Relaxed point defects in InAl11O17 (P63/mmc)

Each is one defect in a periodic cell, named by the atoms that it adds and removes. Nearby atoms may have rearranged, and its site needn't be the most stable one. Unless it was free, the lattice is the bulk crystal's, which may come from another functional.

In in place of one O atom (Al66In7O101, charge +1), loosely relaxed in r2SCAN:
174
Lattice="8.3958 4.8473 0 0 9.6946 0 0 0 22.8552" pbc="T T T"
Al 0 6.466 0.549
Al 2.796 1.626 0.554
Al 5.599 6.473 0.555
O 1.316 0.767 1.093
O 2.797 3.337 1.091
O 1.482 5.614 1.089
O 4.117 5.617 1.094
O 7.079 5.614 1.093
O 0 8.177 1.094
O 5.598 8.184 1.09
O 4.279 10.465 1.093
O 6.913 10.462 1.089
O -0.001 3.238 1.222
O 5.598 3.24 1.236
O 2.797 8.087 1.235
Al 0 1.63 2.389
Al 1.394 4.043 2.386
Al 4.203 4.045 2.392
Al 6.99 4.042 2.395
Al 2.799 6.477 2.392
Al 1.405 8.889 2.395
Al 4.192 8.893 2.391
Al 7.001 8.891 2.386
Al 5.596 11.325 2.392
O 0 0.007 3.168
O 2.797 4.855 3.166
O 5.598 9.703 3.166
O 1.388 2.437 3.258
O 4.207 2.438 3.263
O 0 4.841 3.257
O 5.597 4.844 3.265
O 1.41 7.283 3.266
O 4.188 7.286 3.263
O 7.006 7.285 3.258
O 2.798 9.691 3.265
O 6.985 12.13 3.265
Al 2.797 1.625 3.998
Al 0 6.466 3.997
Al 5.598 6.472 3.998
O 2.794 1.63 5.714
In 0.005 3.238 5.713
In 5.6 3.235 5.714
O 5.596 6.478 5.714
In 2.806 8.083 5.714
O 8.392 11.306 5.714
Al 2.797 1.625 7.429
Al 0 6.466 7.429
Al 5.598 6.472 7.429
O 1.388 2.437 8.169
O 4.207 2.438 8.165
O 0 4.841 8.17
O 5.597 4.844 8.163
O 1.41 7.283 8.162
O 4.188 7.285 8.165
O 7.006 7.284 8.169
O 2.798 9.691 8.163
O 6.985 12.13 8.162
O -0.001 0.007 8.26
O 2.797 4.855 8.262
O 5.598 9.702 8.262
Al -0.001 1.629 9.038
Al 1.393 4.043 9.042
Al 4.203 4.045 9.035
Al 6.99 4.042 9.032
Al 2.799 6.477 9.035
Al 1.405 8.889 9.032
Al 4.192 8.892 9.036
Al 7.001 8.89 9.042
Al 5.596 11.325 9.036
O 0 3.237 10.206
O 5.598 3.239 10.192
O 2.797 8.087 10.192
O 1.316 0.766 10.334
O 2.797 3.337 10.337
O 1.482 5.614 10.338
O 4.117 5.617 10.333
O 7.079 5.614 10.334
O 0 8.176 10.333
O 5.598 8.184 10.337
O 4.279 10.464 10.334
O 6.913 10.461 10.338
Al 2.796 1.625 10.873
Al 0 6.466 10.879
Al 5.599 6.473 10.872
Al 0 0.004 11.438
Al 2.799 4.857 11.448
Al 5.596 9.704 11.448
Al 0 3.241 12.02
Al 5.596 3.237 12.002
Al 2.8 8.085 12.002
O -0.001 1.526 12.589
O 1.481 4.094 12.594
O 4.121 4.098 12.579
O 2.805 6.379 12.582
O 1.313 8.935 12.579
O 4.274 8.946 12.58
O 6.915 8.941 12.595
O 5.591 11.226 12.583
O 7.083 13.782 12.579
O 2.785 1.628 12.706
O 0 6.458 12.714
O 5.611 6.476 12.705
Al 1.41 0.831 13.832
Al 4.206 5.658 13.835
Al 6.986 5.68 13.829
Al 0 8.067 13.819
Al 4.189 10.504 13.838
Al 2.783 3.238 13.856
Al 1.396 5.657 13.867
Al 5.613 8.085 13.858
Al 7 10.505 13.868
O -0.001 0.005 14.639
O 4.168 2.415 14.733
O 2.807 4.857 14.654
O 5.607 4.87 14.732
O 1.38 7.273 14.743
O 4.23 7.26 14.733
O 2.789 9.716 14.734
O 5.589 9.704 14.655
O 7.016 12.121 14.744
O 1.403 2.423 14.764
O 0 4.874 14.776
O 6.991 7.269 14.768
Al 5.585 3.233 15.425
Al 2.812 8.08 15.425
Al 0 3.248 15.544
In 0.008 0.32 17.142
O 5.491 3.171 17.142
In 0.002 6.525 17.141
In 5.32 6.519 17.143
O 2.903 7.996 17.142
In 3.075 11.437 17.142
Al 0 3.249 18.739
Al 5.585 3.234 18.859
Al 2.812 8.08 18.858
O 1.403 2.423 19.518
O 4.168 2.415 19.549
O 0 4.875 19.507
O 5.607 4.871 19.55
O 1.38 7.273 19.539
O 4.23 7.26 19.549
O 6.99 7.27 19.514
O 2.789 9.717 19.549
O 7.017 12.121 19.539
O -0.001 0.005 19.644
O 2.807 4.857 19.628
O 5.589 9.704 19.627
Al 2.783 3.238 20.427
Al 1.396 5.658 20.416
Al 4.206 5.658 20.448
Al 5.613 8.086 20.425
Al 4.19 10.505 20.445
Al 7 10.505 20.415
Al 1.41 0.832 20.451
Al 6.986 5.68 20.454
Al 0 8.068 20.463
O 2.785 1.629 21.577
O 0 6.458 21.568
O 5.611 6.476 21.578
O -0.001 1.526 21.694
O 1.481 4.095 21.688
O 4.121 4.098 21.704
O 2.805 6.379 21.701
O 1.313 8.935 21.703
O 4.274 8.946 21.702
O 6.915 8.942 21.687
O 5.591 11.226 21.7
O 7.083 13.783 21.704
Al 0 3.241 22.263
Al 5.596 3.238 22.281
Al 2.8 8.085 22.281
Al 0 0.004 22.845
Al 2.799 4.857 22.835
Al 5.596 9.705 22.834

In in place of one O atom (Al66In7O101, charge +3), loosely relaxed in r2SCAN:
174
Lattice="8.3958 4.8473 0 0 9.6946 0 0 0 22.8552" pbc="T T T"
Al 0.003 6.443 0.569
Al 5.598 6.449 0.57
Al 2.806 11.298 0.571
O 2.779 3.313 1.148
O 0.004 3.286 1.191
O 1.498 5.616 1.152
O 4.134 5.573 1.155
O 7.138 5.559 1.238
O 2.866 8.023 1.212
O 0.005 8.219 1.243
O 5.623 8.158 1.151
O 1.268 10.405 1.237
O 4.27 10.417 1.152
O 6.905 10.462 1.15
O 5.541 12.873 1.206
Al 0.006 1.798 2.212
Al 1.572 8.771 2.223
Al 6.831 13.619 2.223
Al 4.172 4.009 2.413
Al 1.409 4.054 2.396
Al 2.83 6.428 2.424
Al 4.232 8.857 2.417
Al 6.996 8.902 2.397
Al 5.573 11.276 2.417
O 1.359 2.389 3.241
O 2.799 4.828 3.238
O 7.046 7.237 3.24
O 5.606 9.677 3.238
O 0.005 4.822 3.273
O 5.641 4.804 3.25
O 1.405 7.307 3.265
O 4.204 7.255 3.306
O 2.761 9.65 3.252
O 4.202 12.104 3.288
O 6.998 12.153 3.26
Al 5.624 6.439 3.974
Al 0.002 6.456 3.978
Al 2.784 11.289 3.979
In 8.179 5.274 5.727
O 5.846 6.332 5.697
O 8.393 11.118 5.694
O 2.735 11.238 5.693
In 0.083 3.617 5.866
In 2.804 8.169 5.886
In 5.519 12.819 5.932
Al 2.793 1.631 7.407
Al 5.597 6.48 7.417
Al 8.394 11.311 7.41
O 1.379 2.446 8.11
O 4.231 2.454 8.065
O 0 4.816 8.087
O 5.595 4.827 8.088
O 8.382 4.88 8.123
O 1.416 7.309 8.071
O 4.167 7.301 8.059
O 7.015 7.294 8.111
O 2.791 9.675 8.085
O 6.973 12.151 8.076
O 2.793 4.855 8.19
O 5.598 9.707 8.191
Al 1.404 4.047 9.025
Al 6.977 4.047 9.023
Al 4.193 4.054 9.01
Al 2.795 6.474 8.994
Al 8.393 6.502 9.034
Al 1.406 8.895 9.016
Al 4.198 8.898 9.003
Al 6.989 8.894 9.019
Al 5.598 11.318 9.011
O -0.001 3.247 10.148
O 5.594 3.238 10.131
O 2.799 8.085 10.124
O 1.307 0.763 10.233
O 1.476 5.625 10.248
O 4.122 5.622 10.246
O 7.084 5.612 10.238
O 4.271 10.47 10.246
O 6.917 10.472 10.249
O 8.394 13.043 10.222
O 2.8 3.332 10.253
O 5.593 8.179 10.253
Al 2.792 1.623 10.846
Al -0.001 6.48 10.844
Al 5.6 6.471 10.847
Al -0.001 0.009 11.411
Al 2.801 4.862 11.405
Al 5.594 9.706 11.406
Al 0 3.246 11.987
Al 5.594 3.238 11.977
Al 2.803 8.085 11.97
O 0.001 1.529 12.5
O 1.485 4.1 12.504
O 4.116 4.098 12.502
O 7.08 4.093 12.496
O 2.802 6.377 12.502
O 1.318 8.94 12.493
O 4.281 8.943 12.502
O 6.911 8.946 12.504
O 5.595 11.223 12.503
O 2.793 1.621 12.644
O 0.001 6.477 12.642
O 5.604 6.468 12.646
Al 1.407 0.819 13.81
Al 2.798 3.234 13.807
Al 1.397 5.668 13.807
Al 4.206 5.664 13.808
Al 6.992 5.666 13.812
Al 0.001 8.077 13.81
Al 5.6 8.081 13.809
Al 4.192 10.511 13.806
Al 7.001 10.514 13.807
O 0.002 0.006 14.575
O 2.801 4.856 14.578
O 5.597 9.703 14.578
O 1.411 2.426 14.677
O 4.185 2.423 14.675
O 0.001 4.868 14.675
O 5.599 4.865 14.679
O 1.391 7.272 14.677
O 4.214 7.27 14.677
O 6.989 7.273 14.678
O 2.799 9.712 14.679
O 7.008 12.119 14.677
Al 0.002 3.239 15.416
Al 5.597 3.235 15.416
Al 2.802 8.083 15.416
In -0.001 6.423 17.048
In 5.559 6.48 17.048
In 2.834 11.328 17.045
O 0.004 3.259 17.126
O 2.828 8.061 17.125
O 5.575 12.908 17.125
Al 0.003 3.228 18.834
Al 2.806 8.066 18.835
Al 5.595 12.913 18.835
O 1.397 2.411 19.603
O 0.003 4.847 19.596
O 2.803 4.835 19.649
O 5.604 4.833 19.602
O 1.404 7.263 19.601
O 4.21 7.254 19.594
O 7.005 7.258 19.602
O 2.798 9.681 19.602
O 5.599 9.682 19.649
O 4.192 12.102 19.595
O 6.997 12.111 19.601
O 0.004 9.681 19.71
Al 2.799 3.219 20.43
Al 1.404 5.647 20.429
Al 4.204 5.641 20.429
Al 6.986 5.651 20.439
Al 0.003 8.048 20.439
Al 5.603 8.066 20.43
Al 1.417 10.499 20.44
Al 4.198 10.489 20.43
Al 6.997 10.494 20.429
O 5.62 6.439 21.633
O 0.003 6.472 21.633
O 2.783 11.288 21.633
O 1.493 4.096 21.737
O 4.1 4.072 21.74
O 2.817 6.339 21.739
O 4.302 8.918 21.739
O 6.909 8.941 21.737
O 5.586 11.186 21.738
O 0.003 1.51 21.795
O 1.327 8.915 21.8
O 7.078 13.763 21.798
Al 0.004 3.25 22.201
Al 2.832 8.047 22.214
Al 5.572 12.895 22.211
Al 2.804 4.837 22.842
Al 0.004 9.677 22.825
Al 5.598 9.682 22.842

In in place of one O atom (Al66In7O101, charge -1, atomic moments summing to 0.9 μB), loosely relaxed in r2SCAN:
174
Lattice="8.3958 4.8473 0 0 9.6946 0 0 0 22.8552" pbc="T T T"
Al 0 0.015 0.004
Al 2.796 1.634 0.565
Al 0 6.477 0.562
Al 5.599 6.481 0.563
O 1.317 0.777 1.133
O 2.799 3.345 1.13
O 1.481 5.624 1.129
O 4.119 5.628 1.134
O 7.078 5.624 1.132
O 0 8.186 1.135
O 5.597 8.191 1.129
O 4.277 10.475 1.134
O 6.915 10.471 1.129
O 0 3.247 1.244
O 5.598 3.249 1.258
O 2.798 8.096 1.258
Al 0 1.639 2.401
Al 1.395 4.055 2.396
Al 4.204 4.056 2.403
Al 6.991 4.052 2.405
Al 2.8 6.487 2.402
Al 1.404 8.899 2.406
Al 4.192 8.903 2.402
Al 7.001 8.901 2.396
Al 5.596 11.334 2.403
O 0 0.017 3.196
O 2.798 4.865 3.193
O 5.597 9.712 3.193
O 1.385 2.45 3.282
O 4.212 2.451 3.287
O 0 4.847 3.28
O 5.598 4.85 3.289
O 1.413 7.294 3.289
O 4.184 7.298 3.287
O 7.011 7.297 3.282
O 2.798 9.697 3.289
O 6.983 12.142 3.288
Al 2.797 1.635 4.002
Al 0 6.476 4.002
Al 5.598 6.483 4.002
O 2.795 1.638 5.713
In 5.601 3.244 5.713
In 0.006 3.254 5.714
O 5.595 6.49 5.713
In 2.813 8.095 5.714
O 8.391 11.313 5.713
Al 2.798 1.635 7.425
Al 0.001 6.476 7.425
Al 5.599 6.483 7.425
O 1.386 2.45 8.145
O 4.212 2.45 8.139
O 0.001 4.847 8.147
O 5.599 4.849 8.138
O 1.414 7.294 8.138
O 4.185 7.298 8.14
O 7.011 7.297 8.145
O 2.799 9.696 8.138
O 6.983 12.141 8.139
O 0.001 0.017 8.231
O 2.799 4.865 8.234
O 5.598 9.712 8.234
Al 0.001 1.638 9.026
Al 1.396 4.054 9.031
Al 4.205 4.055 9.024
Al 6.992 4.052 9.021
Al 2.8 6.486 9.024
Al 1.405 8.899 9.021
Al 4.193 8.903 9.025
Al 7.001 8.901 9.031
Al 5.597 11.333 9.024
O 0.001 3.247 10.182
O 5.598 3.249 10.169
O 2.799 8.096 10.169
O 1.318 0.777 10.294
O 2.8 3.344 10.297
O 1.482 5.624 10.298
O 4.12 5.628 10.293
O 7.079 5.624 10.295
O 0 8.186 10.292
O 5.598 8.191 10.298
O 4.278 10.474 10.293
O 6.915 10.471 10.297
Al 2.797 1.634 10.862
Al 0.001 6.477 10.864
Al 5.6 6.481 10.864
Al 0.001 0.015 11.423
Al 2.802 4.867 11.432
Al 5.596 9.713 11.432
Al 0.001 3.249 12.018
Al 5.596 3.246 12
Al 2.802 8.093 12.001
O 0.001 1.532 12.54
O 1.488 4.101 12.543
O 4.12 4.113 12.527
O 7.085 4.097 12.527
O 2.804 6.383 12.531
O 1.312 8.943 12.526
O 4.277 8.96 12.528
O 6.911 8.95 12.543
O 5.594 11.23 12.529
O 2.782 1.635 12.669
O 0.001 6.468 12.672
O 5.617 6.481 12.671
Al 1.414 0.84 13.826
Al 2.784 3.242 13.844
Al 4.209 5.672 13.837
Al 6.984 5.686 13.826
Al 0.003 8.072 13.802
Al 5.612 8.089 13.849
Al 4.188 10.518 13.836
Al 1.389 5.666 13.86
Al 7.009 10.511 13.853
O 0.002 0.01 14.576
O 2.804 4.864 14.605
O 5.594 9.712 14.605
O 1.384 2.443 14.708
O 4.187 2.438 14.66
O 0.001 4.852 14.702
O 5.603 4.86 14.684
O 1.396 7.288 14.684
O 4.21 7.284 14.661
O 7.016 7.29 14.71
O 2.793 9.708 14.682
O 7.002 12.135 14.682
Al 5.575 3.235 15.443
Al 2.82 8.083 15.445
Al 0.004 3.276 15.601
In 0.012 0.099 17.141
In 2.524 1.872 17.141
In 5.914 6.705 17.141
O 2.863 7.983 17.141
In 8.301 11.576 17.141
O 5.574 12.785 17.141
Al 0.003 3.276 18.681
Al 5.575 3.236 18.839
Al 2.819 8.083 18.836
O 1.383 2.443 19.573
O 4.186 2.438 19.622
O 0 4.852 19.58
O 5.603 4.86 19.598
O 1.395 7.289 19.598
O 4.209 7.285 19.62
O 7.016 7.29 19.572
O 2.793 9.708 19.6
O 7.001 12.135 19.6
O 0.001 0.01 19.705
O 2.804 4.864 19.677
O 5.593 9.713 19.677
Al 2.784 3.243 20.438
Al 1.389 5.666 20.422
Al 4.209 5.672 20.445
Al 5.611 8.089 20.433
Al 4.187 10.518 20.447
Al 7.008 10.511 20.429
Al 1.413 0.84 20.456
Al 6.984 5.686 20.456
Al 0.002 8.072 20.48
O 2.781 1.635 21.613
O 0 6.468 21.61
O 5.616 6.482 21.611
O 0 1.533 21.742
O 1.487 4.102 21.739
O 6.911 8.95 21.739
O 4.12 4.113 21.755
O 7.085 4.097 21.755
O 2.803 6.383 21.751
O 1.311 8.944 21.756
O 4.277 8.96 21.754
O 5.593 11.23 21.753
Al 0.001 3.249 22.264
Al 5.595 3.246 22.282
Al 2.801 8.093 22.281
Al 2.801 4.867 22.85
Al 5.595 9.713 22.85

In in place of one O atom (Al66In7O101, charge -3), loosely relaxed in r2SCAN:
174
Lattice="8.3958 4.8473 0 0 9.6946 0 0 0 22.8552" pbc="T T T"
Al 2.807 4.878 0.068
Al 0.028 9.7 0.081
Al 5.61 9.748 0.088
Al 2.815 1.638 0.643
Al 0.013 6.491 0.628
Al 5.606 6.484 0.671
O 2.815 3.35 1.217
O 1.493 5.643 1.219
O 4.12 5.629 1.23
O 7.094 5.628 1.23
O 0.014 8.195 1.225
O 5.609 8.203 1.232
O 1.349 10.463 1.237
O 4.296 10.483 1.232
O 6.926 10.505 1.239
O 0.014 3.255 1.317
O 5.61 3.263 1.332
O 2.819 8.101 1.333
Al 1.406 4.06 2.445
Al 0.016 1.645 2.451
Al 4.21 4.062 2.46
Al 7.01 4.067 2.467
Al 2.81 6.489 2.463
Al 1.422 8.914 2.469
Al 4.215 8.91 2.47
Al 7.017 8.91 2.454
Al 5.618 11.342 2.473
O 0.017 0.027 3.276
O 1.397 2.459 3.333
O 4.232 2.461 3.346
O 0.016 4.852 3.335
O 2.805 4.869 3.27
O 5.608 4.854 3.343
O 1.433 7.309 3.346
O 4.195 7.302 3.345
O 7.031 7.306 3.34
O 5.617 9.72 3.278
O 2.82 9.696 3.356
O 6.994 12.162 3.357
Al 2.811 1.644 4.023
Al 0.016 6.485 4.023
Al 5.617 6.491 4.025
O 2.799 1.681 5.713
In 0.061 3.271 5.714
In 5.591 3.282 5.713
O 0.044 6.464 5.713
O 5.604 6.478 5.713
In 2.806 8.071 5.712
Al 2.813 1.646 7.403
Al 0.017 6.488 7.403
Al 5.619 6.493 7.402
O 1.399 2.461 8.092
O 4.233 2.463 8.079
O 0.017 4.854 8.091
O 5.61 4.856 8.083
O 1.435 7.311 8.079
O 4.197 7.305 8.081
O 7.033 7.309 8.086
O 2.821 9.698 8.07
O 5.619 9.723 8.149
O 6.995 12.165 8.069
O 0.018 0.03 8.152
O 2.807 4.871 8.158
Al 0.018 1.648 8.976
Al 1.406 4.062 8.981
Al 4.213 4.064 8.966
Al 7.01 4.069 8.96
Al 2.812 6.493 8.964
Al 1.424 8.916 8.958
Al 4.216 8.912 8.957
Al 7.019 8.911 8.973
Al 5.619 11.346 8.954
O 0.015 3.258 10.111
O 5.611 3.265 10.096
O 2.82 8.104 10.095
O 2.816 3.353 10.208
O 1.495 5.644 10.207
O 4.121 5.631 10.196
O 7.095 5.63 10.196
O 0.016 8.198 10.202
O 5.611 8.205 10.195
O 1.35 10.466 10.189
O 4.297 10.486 10.194
O 6.927 10.507 10.188
Al 2.817 1.64 10.782
Al 0.014 6.493 10.797
Al 5.607 6.487 10.755
Al 0.029 9.703 11.346
Al 5.611 9.75 11.339
Al 2.808 4.881 11.359
Al 5.609 3.269 11.93
Al 2.819 8.101 11.929
Al 0.01 3.254 11.979
O 0.063 1.517 12.369
O 1.503 4.134 12.413
O 4.122 4.111 12.434
O 7.086 4.128 12.424
O 2.809 6.397 12.438
O 1.347 8.955 12.426
O 4.306 8.955 12.415
O 6.932 9.021 12.364
O 5.613 11.26 12.425
O 5.549 6.458 12.525
O 0.019 6.533 12.579
O 2.863 11.317 12.56
Al 1.435 0.844 13.725
Al 2.845 3.261 13.742
Al 6.995 5.666 13.707
Al 5.586 8.103 13.67
Al 7.033 10.552 13.743
Al 1.418 5.701 13.778
Al 4.226 5.697 13.758
Al 0.029 8.078 13.796
Al 4.203 10.553 13.771
O 7.065 7.345 14.269
O 5.62 9.719 14.445
O 0.02 0.029 14.452
O 1.421 2.48 14.455
O 0.023 4.877 14.519
O 2.827 4.879 14.495
O 4.24 2.471 14.59
O 5.619 4.87 14.591
O 1.438 7.305 14.608
O 4.213 7.321 14.576
O 2.815 9.714 14.591
O 7.006 12.15 14.601
Al 8.383 8.093 15.289
Al 2.813 8.101 15.426
Al 5.633 12.94 15.427
O 5.677 3.405 17.142
In 4.99 5.989 17.141
In 8.119 6.303 17.139
O 2.722 8.245 17.142
In 6.265 8.804 17.143
In 2.831 10.978 17.142
Al 2.812 8.099 18.858
Al 5.632 12.938 18.856
Al 8.382 8.09 18.994
O 4.24 2.468 19.693
O 5.618 4.868 19.692
O 1.437 7.302 19.675
O 4.213 7.318 19.707
O 2.814 9.712 19.693
O 7.006 12.148 19.683
O 0.019 0.027 19.828
O 1.421 2.477 19.827
O 0.022 4.875 19.764
O 2.827 4.877 19.785
O 5.619 9.716 19.835
O 7.066 7.343 20.016
Al 2.844 3.26 20.539
Al 1.418 5.697 20.504
Al 4.224 5.694 20.524
Al 0.029 8.079 20.486
Al 7.03 10.549 20.539
Al 4.204 10.55 20.512
Al 1.432 0.842 20.557
Al 6.995 5.662 20.576
Al 5.586 8.102 20.613
O 0.017 6.531 21.7
O 2.862 11.315 21.72
O 4.121 4.109 21.848
O 2.809 6.394 21.844
O 5.548 6.456 21.757
O 0.064 1.515 21.914
O 1.502 4.131 21.869
O 7.084 4.126 21.859
O 1.346 8.95 21.857
O 4.304 8.952 21.867
O 6.931 9.02 21.919
O 5.612 11.259 21.858
Al 0.009 3.252 22.303
Al 5.607 3.267 22.353
Al 2.818 8.098 22.354

In in place of one O atom (Al66In7O101, charge +2, atomic moments summing to 0.4 μB), loosely relaxed in r2SCAN:
174
Lattice="8.3958 4.8473 0 0 9.6946 0 0 0 22.8552" pbc="T T T"
Al 0.003 6.443 0.557
Al 5.594 6.454 0.557
Al 2.809 11.302 0.557
O 2.794 3.315 1.138
O 1.488 5.604 1.141
O 4.124 5.59 1.143
O 5.607 8.161 1.139
O 4.278 10.436 1.141
O 6.914 10.45 1.14
O 0.004 3.235 1.22
O 7.106 5.581 1.158
O 2.816 8.055 1.237
O 0.005 8.188 1.165
O 1.297 10.427 1.161
O 5.588 12.904 1.231
Al 0.004 1.683 2.286
Al 1.469 8.835 2.296
Al 6.932 13.684 2.296
Al 1.403 4.028 2.391
Al 4.198 4.024 2.406
Al 2.806 6.45 2.416
Al 4.205 8.871 2.408
Al 6.999 8.877 2.392
Al 5.596 11.298 2.41
O 2.798 4.831 3.212
O 5.604 9.682 3.211
O 1.371 2.388 3.257
O 0.004 4.808 3.281
O 5.634 4.821 3.261
O 7.031 7.238 3.253
O 1.397 7.301 3.279
O 4.183 7.271 3.304
O 2.766 9.666 3.267
O 4.218 12.117 3.292
O 7.006 12.147 3.273
Al 0.001 6.445 3.982
Al 5.602 6.454 3.976
Al 2.802 11.303 3.983
In 8.199 5.238 5.673
O 5.786 6.361 5.697
O 8.392 11.122 5.701
O 2.765 11.247 5.699
In 0.074 3.601 5.804
In 2.79 8.184 5.813
In 5.532 12.846 5.865
Al 2.798 1.629 7.414
Al 0 6.459 7.417
Al 5.596 6.477 7.417
O 1.384 2.44 8.12
O 4.231 2.451 8.079
O 0.001 4.815 8.102
O 5.599 4.829 8.101
O 1.413 7.301 8.088
O 4.171 7.296 8.076
O 7.014 7.287 8.121
O 2.792 9.677 8.1
O 6.978 12.145 8.091
O 2.795 4.852 8.195
O 8.389 4.867 8.17
O 5.6 9.703 8.196
Al -0.001 1.645 9.033
Al 1.404 4.042 9.022
Al 6.983 4.044 9.026
Al 4.197 4.051 9.008
Al 2.797 6.472 8.992
Al 1.407 8.891 9.022
Al 4.198 8.894 9.001
Al 6.992 8.889 9.017
Al 5.6 11.317 9.008
O 5.597 3.236 10.137
O 2.799 8.083 10.132
O 0.001 3.241 10.152
O 0 8.185 10.246
O 1.313 0.763 10.255
O 2.803 3.33 10.262
O 1.478 5.619 10.257
O 4.121 5.619 10.255
O 7.081 5.611 10.258
O 5.593 8.178 10.262
O 4.275 10.467 10.256
O 6.918 10.467 10.259
Al 2.796 1.622 10.849
Al 0.001 6.472 10.848
Al 5.598 6.47 10.849
Al 0 0.007 11.414
Al 2.802 4.859 11.406
Al 5.594 9.703 11.406
Al 0.001 3.241 11.986
Al 5.596 3.236 11.977
Al 2.801 8.084 11.972
O 0.001 1.527 12.51
O 1.485 4.096 12.509
O 4.117 4.095 12.507
O 7.08 4.09 12.506
O 2.801 6.375 12.507
O 1.318 8.938 12.504
O 4.279 8.942 12.507
O 6.912 8.943 12.509
O 5.596 11.221 12.508
O 0.001 6.472 12.65
O 2.795 1.62 12.65
O 5.602 6.467 12.651
Al 1.406 0.816 13.814
Al 2.798 3.233 13.809
Al 1.397 5.665 13.81
Al 4.205 5.662 13.81
Al 6.992 5.664 13.815
Al 0.001 8.077 13.814
Al 5.599 8.08 13.81
Al 4.192 10.509 13.81
Al 7 10.512 13.81
O 0.001 0.004 14.584
O 2.8 4.854 14.585
O 5.597 9.7 14.584
O 1.41 2.424 14.677
O 4.186 2.422 14.675
O 0.001 4.865 14.675
O 5.598 4.863 14.679
O 1.39 7.27 14.679
O 4.211 7.269 14.675
O 6.987 7.271 14.678
O 2.799 9.71 14.679
O 7.007 12.117 14.678
Al 0.001 3.237 15.413
Al 5.597 3.234 15.413
Al 2.801 8.081 15.413
In 2.827 1.632 17.085
O 0.004 3.256 17.122
In 5.561 6.48 17.087
O 2.827 8.061 17.122
In 8.393 11.274 17.088
O 5.577 12.908 17.122
Al 0.003 3.227 18.831
Al 2.805 8.067 18.832
Al 5.597 12.915 18.832
O 1.406 2.412 19.58
O 0.003 4.848 19.583
O 5.601 4.842 19.579
O 1.399 7.257 19.578
O 4.21 7.255 19.581
O 6.996 7.259 19.579
O 2.802 9.689 19.579
O 4.192 12.103 19.581
O 7.003 12.104 19.579
O 2.803 4.836 19.659
O 0.004 9.682 19.677
O 5.6 9.683 19.659
Al 2.801 3.216 20.435
Al 1.4 5.648 20.434
Al 4.207 5.646 20.434
Al 6.989 5.651 20.428
Al 0.004 8.053 20.429
Al 5.602 8.063 20.435
Al 1.414 10.498 20.428
Al 4.196 10.493 20.434
Al 7.002 10.495 20.434
O 5.609 6.447 21.612
O 0.003 6.461 21.612
O 2.794 11.295 21.612
O 0.004 1.508 21.75
O 1.49 4.085 21.737
O 4.112 4.076 21.739
O 2.808 6.35 21.739
O 4.291 8.922 21.739
O 6.913 8.931 21.737
O 5.594 11.197 21.738
O 1.323 8.92 21.754
O 7.082 13.767 21.753
Al 0.004 3.233 22.238
Al 5.589 12.908 22.247
Al 2.815 8.059 22.25
Al 2.804 4.838 22.845
Al 0.004 9.681 22.816
Al 5.598 9.684 22.845
